Relaxed structures: P63/mmc Zr(0001) on P6/mmm VB2(10-11)

8 cells of Zr(0001) on 6 of VB2(10-11), with [1-540] along [1-543]; the film is strained by −0.3% and −1.8% in the plane and +0.7% along its normal. The learned potential PET-MAD placed the film on the substrate, for up to three pairs of terminations. DFT then relaxed up to 6 Å on each side of the interface, with the rest of the substrate held and the rest of the film rigid, and the same atoms of each slab alone.

The interface (B72V36Zr40), relaxed in r2SCAN+rVV10:
148
Lattice="-7.464 3.9666 0 -2.9856 -7.9332 0 0 0 35.84" pbc="T T F"
B -2.985 -6.72 6.618
B -7.463 -2.754 6.618
B -4.477 -2.754 6.618
B -1.492 -2.754 6.618
B -5.97 1.213 6.618
B -2.985 1.213 6.618
B -4.478 -6.083 7.043
V -8.957 -4.371 7.039
V -5.971 -4.371 7.039
V -2.986 -4.371 7.039
B -8.957 -2.117 7.043
B -5.971 -2.117 7.043
B -2.985 -2.117 7.043
V -7.464 -0.404 7.039
V -4.479 -0.404 7.039
V -1.493 -0.404 7.039
B -7.464 1.85 7.043
B -4.478 1.85 7.043
B -7.464 -5.028 8.541
B -4.478 -5.028 8.541
B -8.956 -1.061 8.541
B -5.971 -1.061 8.541
B -2.985 -1.061 8.541
B -7.464 2.906 8.541
V -2.985 -6.725 8.913
V -7.463 -2.759 8.913
V -4.478 -2.759 8.913
V -1.492 -2.759 8.913
V -5.97 1.208 8.913
V -2.985 1.208 8.913
B -8.957 -4.462 9.203
B -5.971 -4.462 9.203
B -2.985 -4.462 9.203
B -7.464 -0.495 9.203
B -4.478 -0.495 9.203
B -1.493 -0.495 9.203
B -8.957 -3.344 10.515
B -5.972 -3.344 10.515
B -2.986 -3.344 10.515
B -7.464 0.622 10.515
B -4.479 0.622 10.515
B -1.493 0.622 10.515
V -7.464 -5.056 10.837
V -4.478 -5.056 10.837
V -8.957 -1.09 10.837
V -5.971 -1.09 10.837
V -2.986 -1.09 10.837
V -7.464 2.877 10.837
B -2.986 -6.759 11.163
B -7.464 -2.792 11.163
B -4.478 -2.792 11.163
B -1.493 -2.792 11.163
B -5.971 1.175 11.163
B -2.986 1.175 11.163
B -5.971 -5.635 12.471
B -2.986 -5.635 12.471
B -7.464 -1.668 12.471
B -4.478 -1.668 12.471
B -1.493 -1.668 12.471
B -5.971 2.298 12.471
V -8.954 -3.365 12.782
V -5.97 -3.359 12.792
V -2.985 -3.366 12.796
V -7.468 0.595 12.791
V -4.48 0.596 12.784
V -1.493 0.602 12.78
B -7.461 -5.074 13.118
B -4.476 -5.071 13.126
B -8.958 -1.107 13.129
B -5.975 -1.109 13.126
B -2.99 -1.112 13.119
B -7.465 2.854 13.114
B -2.981 -7.915 14.397
B -7.447 -3.952 14.422
B -4.47 -3.952 14.447
B -1.497 -3.948 14.449
B -5.983 0.025 14.427
B -2.994 0.022 14.407
V -5.968 -5.653 14.748
V -5.974 2.285 14.744
V -2.978 -5.652 14.768
V -7.462 -1.686 14.774
V -4.49 -1.684 14.778
V -1.502 -1.677 14.76
B -8.946 -3.395 15.067
B -5.954 -3.389 15.11
B -2.982 -3.378 15.117
B -7.479 0.595 15.1
B -4.493 0.593 15.075
B -1.496 0.584 15.059
B -4.468 -6.283 16.453
B -8.966 -2.335 16.471
B -5.995 -2.299 16.548
B -3.01 -2.254 16.508
B -7.481 1.716 16.481
B -4.478 1.686 16.464
V -7.46 3.927 16.537
V -7.421 -4.02 16.596
V -6.006 0.011 16.603
V -3.014 -0.007 16.558
V -4.416 -4.03 16.652
V -8.946 -0.001 16.661
B -7.527 -1.736 17.078
B -4.54 -1.667 17.088
B -1.523 -1.61 17.106
B -5.97 2.313 17.131
B -2.979 -5.775 17.166
B -5.944 -5.707 17.157
Zr -4.432 -7.009 18.882
Zr -8.794 -3.481 18.895
Zr -3.206 -1.724 19.043
Zr -4.476 1.428 18.957
Zr -7.538 1.829 18.996
Zr -5.559 -4 19.13
Zr -6.47 -1.147 19.121
Zr -2.288 -4.595 19.262
Zr -2.679 -6.476 21.632
Zr -7.023 -2.931 21.598
Zr -1.66 -0.974 21.605
Zr -4.825 -0.471 21.596
Zr -5.933 2.521 21.633
Zr -5.773 -5.936 21.661
Zr -3.805 -3.398 21.691
Zr -7.992 0.075 21.689
Zr -4.316 -7.054 24.239
Zr -2.263 -4.575 24.239
Zr -5.435 -4.079 24.239
Zr -8.608 -3.583 24.239
Zr -3.383 -1.6 24.239
Zr -6.555 -1.104 24.239
Zr -4.502 1.375 24.239
Zr -7.675 1.871 24.239
Zr -2.599 -6.404 26.853
Zr -5.772 -5.908 26.853
Zr -3.719 -3.429 26.853
Zr -6.891 -2.933 26.853
Zr -1.666 -0.949 26.853
Zr -4.839 -0.454 26.853
Zr -8.011 0.042 26.853
Zr -5.958 2.521 26.853
Zr -4.304 -7.059 29.294
Zr -2.251 -4.58 29.294
Zr -5.423 -4.085 29.294
Zr -8.596 -3.589 29.294
Zr -3.371 -1.605 29.294
Zr -6.543 -1.11 29.294
Zr -4.49 1.369 29.294
Zr -7.663 1.865 29.294

The strained slab of P63/mmc Zr(0001) alone (Zr40), relaxed in r2SCAN+rVV10:
40
Lattice="-7.464 3.9666 0 -2.9856 -7.9332 0 0 0 24" pbc="T T F"
Zr -4.345 -7.056 6.91
Zr -2.293 -4.579 6.912
Zr -5.467 -4.08 6.912
Zr -8.638 -3.583 6.91
Zr -3.412 -1.6 6.908
Zr -6.584 -1.107 6.907
Zr -4.533 1.373 6.913
Zr -7.706 1.87 6.913
Zr -1.697 -0.939 9.35
Zr -4.869 -0.446 9.349
Zr -2.629 -6.395 9.351
Zr -5.799 -5.898 9.353
Zr -3.746 -3.418 9.352
Zr -6.921 -2.922 9.351
Zr -8.037 0.051 9.352
Zr -5.987 2.532 9.353
Zr -4.327 -7.048 12.007
Zr -2.275 -4.569 12.007
Zr -5.447 -4.073 12.007
Zr -8.619 -3.578 12.007
Zr -3.394 -1.594 12.007
Zr -6.567 -1.098 12.007
Zr -4.514 1.381 12.007
Zr -7.686 1.876 12.007
Zr -2.611 -6.398 14.62
Zr -5.783 -5.902 14.62
Zr -3.73 -3.423 14.62
Zr -6.903 -2.927 14.62
Zr -1.678 -0.944 14.62
Zr -4.85 -0.448 14.62
Zr -8.022 0.048 14.62
Zr -5.97 2.527 14.62
Zr -4.315 -7.054 17.062
Zr -2.263 -4.575 17.062
Zr -5.435 -4.079 17.062
Zr -8.607 -3.583 17.062
Zr -3.382 -1.6 17.062
Zr -6.555 -1.104 17.062
Zr -4.502 1.375 17.062
Zr -7.674 1.871 17.062
